Relaxed crystal structures

BaO (P42/mnm), relaxed in r2SCAN:
{"group": "P4_2/mnm", "cell": {"a": 6.967, "c": 4.457}, "sites": [["Ba", "4f", 0.191, 0.191, 0], ["O", "4g", 0.1782, 0.8218, 0]]}

BaO (P42/mmc), relaxed in r2SCAN:
{"group": "P4_2/mmc", "cell": {"a": 3.821, "c": 6.987}, "sites": [["Ba", "2e", 0, 0, 0.25], ["O", "2c", 0, 0.5, 0]]}

BaO (Amm2), relaxed in r2SCAN:
{"group": "Amm2", "cell": {"a": 4.234, "b": 4.221, "c": 13.38}, "sites": [["Ba", "2a", 0, 0, 0], ["O", "2a", 0, 0, 0.1778], ["Ba", "2b", 0.5, 0, 0.277], ["O", "2b", 0.5, 0, 0.901]]}

KF (Amm2), relaxed in r2SCAN:
{"group": "Amm2", "cell": {"a": 4.339, "b": 4.13, "c": 12.975}, "sites": [["K", "2a", 0, 0, 0], ["F", "2a", 0, 0, 0.1861], ["K", "2b", 0.5, 0, 0.2802], ["F", "2b", 0.5, 0, 0.9054]]}

BaO (P6222), relaxed in r2SCAN:
{"group": "P6_222", "cell": {"a": 3.968, "c": 9.982}, "sites": [["Ba", "3c", 0.5, 0, 0], ["O", "3d", 0.5, 0, 0.5]]}

BaO (Amm2), relaxed in r2SCAN:
{"group": "Amm2", "cell": {"a": 4.198, "b": 4.24, "c": 19.248}, "sites": [["Ba", "2a", 0, 0, 0], ["O", "2a", 0, 0, 0.1214], ["Ba", "2a", 0, 0, 0.6926], ["O", "2b", 0.5, 0, 0.7758], ["Ba", "2b", 0.5, 0, 0.3456], ["O", "2a", 0, 0, 0.4289]]}

BaO (I4/m), relaxed in r2SCAN:
{"group": "I4/m", "cell": {"a": 10.761, "c": 4.361}, "sites": [["Ba", "8h", 0.2899, 0.1135, 0], ["O", "8h", 0.1259, 0.2943, 0]]}

BaO (I-43d), relaxed in r2SCAN:
{"group": "I-43d", "cell": {"a": 8.407}, "sites": [["Ba", "12a", 0.375, 0, 0.25], ["O", "12b", 0.875, 0, 0.25]]}
